Relaxed structures from a DFT study of Sn on Si's site next to Zn on Si's site in Si (Fd-3m)

They can include metastable forms, forms that only their symmetry keeps from distorting, and reference structures, such as a clean host or a free molecule. Many lattices were held, and may come from another functional. Learned potentials proposed many of the starting structures, and made any amorphous part.

A supercell with the defect (214 Si, 1 Sn and 1 Zn atoms), relaxed in r2SCAN:
216
Lattice="16.3327 0 0 0 0 16.3327 0 -16.3327 0" pbc="T T T"
Si 0.685 -15.651 0.684
Si 11.574 -15.657 0.671
Si 6.139 -15.647 0.686
Si 3.41 -12.92 0.684
Si 8.851 -12.93 0.676
Si 14.295 -12.936 0.672
Si 0.686 -10.208 0.681
Si 6.126 -10.205 0.683
Si 11.569 -10.213 0.677
Si 3.401 -7.483 0.69
Si 8.844 -7.488 0.684
Si 14.286 -7.502 0.687
Si 0.679 -4.767 0.686
Si 6.12 -4.764 0.691
Si 11.561 -4.772 0.686
Si 3.405 -2.041 0.687
Si 8.847 -2.044 0.681
Si 14.289 -2.047 0.684
Si 4.772 -14.284 2.038
Si 10.213 -14.292 2.032
Si 15.655 -14.288 2.039
Si 2.047 -11.555 2.039
Si 7.489 -11.567 2.039
Si 12.933 -11.572 2.032
Si 4.764 -8.842 2.047
Si 10.207 -8.849 2.039
Si 15.651 -8.848 2.043
Si 7.481 -6.125 2.047
Si 12.926 -6.134 2.04
Si 10.194 -3.409 2.036
Si 15.652 -3.404 2.045
Si 2.046 -0.679 2.045
Si 7.493 -0.681 2.034
Si 12.929 -0.681 2.039
Si 2.041 -6.118 2.053
Si 4.76 -3.4 2.053
Si 14.292 -15.653 3.399
Si 3.411 -15.644 3.395
Si 8.841 -15.647 3.389
Si 0.685 -12.913 3.385
Si 6.125 -12.922 3.403
Si 11.569 -12.929 3.393
Si 3.401 -10.195 3.409
Si 8.844 -10.205 3.402
Si 14.288 -10.204 3.393
Si 0.678 -7.481 3.407
Si 6.117 -7.479 3.41
Si 11.563 -7.488 3.404
Si 3.39 -4.75 3.421
Si 8.837 -4.764 3.408
Si 14.283 -4.767 3.397
Si 0.677 -2.038 3.404
Si 6.135 -2.036 3.393
Si 11.548 -2.043 3.382
Si 2.047 -14.266 4.735
Si 15.657 -11.551 4.745
Si 12.898 -3.406 4.732
Si 4.783 -0.673 4.744
Si 10.186 -0.682 4.741
Si 7.49 -14.284 4.756
Si 12.929 -14.288 4.753
Si 4.764 -11.558 4.764
Si 10.21 -11.567 4.757
Si 2.04 -8.832 4.773
Si 7.481 -8.842 4.764
Si 12.929 -8.847 4.759
Si 4.754 -6.113 4.774
Si 10.199 -6.126 4.763
Si 15.644 -6.116 4.768
Si 2.031 -3.38 4.789
Si 7.475 -3.4 4.768
Si 15.652 -0.677 4.764
Si 0.708 -15.631 6.087
Si 6.132 -15.644 6.117
Si 11.533 -15.645 6.089
Si 3.408 -12.926 6.12
Si 8.843 -12.92 6.118
Si 14.29 -12.904 6.094
Si 0.68 -10.202 6.125
Si 6.118 -10.195 6.126
Si 11.565 -10.205 6.12
Si 3.387 -7.46 6.141
Si 8.837 -7.483 6.126
Si 14.285 -7.487 6.124
Si 6.106 -4.75 6.137
Si 11.562 -4.769 6.121
Si 0.649 -4.733 6.146
Si 14.254 -2.055 6.079
Si 3.414 -1.999 6.113
Si 8.841 -2.041 6.122
Si 15.671 -14.255 7.426
Si 12.878 -0.69 7.423
Si 4.793 -14.266 7.481
Si 10.198 -14.288 7.476
Si 2.047 -11.565 7.48
Si 7.489 -11.555 7.48
Si 12.933 -11.563 7.477
Si 10.197 -8.851 7.481
Si 4.754 -8.832 7.488
Si 15.653 -8.841 7.485
Si 2.021 -6.088 7.506
Si 7.474 -6.118 7.486
Si 12.903 -6.149 7.485
Si 4.737 -3.38 7.496
Si 10.201 -3.407 7.481
Si 15.546 -3.383 7.493
Si 7.483 -0.679 7.482
Si 2.066 -0.611 7.462
Zn 0.91 -2.247 8.617
Si 14.233 -15.599 8.688
Si 8.844 -15.651 8.843
Si 3.441 -15.631 8.82
Si 0.686 -12.929 8.841
Si 6.143 -12.913 8.843
Si 11.568 -12.93 8.831
Si 3.403 -10.202 8.847
Si 8.846 -10.207 8.842
Si 14.292 -10.206 8.843
Si 6.119 -7.48 8.85
Si 11.551 -7.504 8.846
Si 8.841 -4.767 8.848
Si 14.259 -4.793 8.834
Si 6.123 -2.037 8.85
Si 11.562 -2.047 8.844
Si 0.675 -7.479 8.852
Si 3.38 -4.732 8.878
Si 2.102 -14.255 10.189
Si 7.488 -14.288 10.205
Si 12.933 -14.299 10.193
Si 4.783 -11.551 10.203
Si 10.21 -11.57 10.205
Si 15.661 -11.566 10.199
Si 2.042 -8.841 10.207
Si 7.484 -8.848 10.209
Si 12.931 -8.849 10.206
Si 4.758 -6.115 10.216
Si 10.185 -6.148 10.206
Si 15.649 -6.117 10.211
Si 12.875 -3.465 10.203
Si 7.482 -3.404 10.208
Si 4.763 -0.676 10.208
Si 10.2 -0.687 10.201
Sn 15.663 -0.743 10.199
Si 2.033 -3.381 10.315
Si 14.311 -12.947 11.549
Si 6.129 -15.653 11.568
Si 11.58 -15.672 11.554
Si 0.84 -15.599 11.628
Si 3.434 -12.904 11.57
Si 8.856 -12.936 11.565
Si 0.684 -10.206 11.568
Si 6.134 -10.204 11.572
Si 11.578 -10.218 11.565
Si 3.403 -7.486 11.575
Si 8.84 -7.502 11.574
Si 14.292 -7.487 11.568
Si 0.693 -4.793 11.601
Si 6.13 -4.767 11.577
Si 11.531 -4.801 11.577
Si 3.448 -2.055 11.607
Si 8.844 -2.046 11.571
Si 14.201 -2.203 11.66
Si 4.774 -14.288 12.932
Si 10.22 -14.3 12.921
Si 15.667 -14.299 12.927
Si 2.05 -11.563 12.927
Si 7.495 -11.572 12.927
Si 12.941 -11.586 12.919
Si 10.212 -8.859 12.928
Si 4.769 -8.847 12.931
Si 15.654 -8.849 12.929
Si 7.487 -6.133 12.934
Si 12.926 -6.136 12.934
Si 10.197 -3.412 12.934
Si 7.489 -0.681 12.931
Si 12.915 -0.697 12.945
Si 2.042 -6.148 12.957
Si 15.657 -3.465 12.986
Si 4.795 -3.406 12.962
Si 2.104 -0.69 12.983
Si 8.856 -15.657 14.286
Si 14.306 -15.672 14.28
Si 3.439 -15.645 14.327
Si 0.697 -12.93 14.292
Si 6.135 -12.929 14.291
Si 11.578 -12.939 14.282
Si 3.408 -10.205 14.295
Si 8.851 -10.213 14.291
Si 14.295 -10.218 14.283
Si 0.681 -7.504 14.309
Si 6.123 -7.487 14.297
Si 11.568 -7.498 14.292
Si 3.407 -4.769 14.298
Si 8.842 -4.772 14.299
Si 14.282 -4.801 14.33
Si 11.556 -2.057 14.304
Si 0.683 -2.047 14.298
Si 6.146 -2.043 14.312
Si 7.496 -14.292 15.647
Si 12.939 -14.3 15.64
Si 10.214 -11.575 15.646
Si 15.655 -11.57 15.65
Si 12.932 -8.859 15.648
Si 2.051 -14.288 15.662
Si 4.771 -11.567 15.65
Si 2.046 -8.851 15.663
Si 7.488 -8.849 15.653
Si 4.764 -6.126 15.661
Si 10.208 -6.133 15.652
Si 15.654 -6.149 15.675
Si 2.047 -3.407 15.659
Si 7.492 -3.409 15.666
Si 12.926 -3.412 15.663
Si 4.787 -0.682 15.674
Si 10.205 -0.685 15.655
Si 15.659 -0.687 15.66
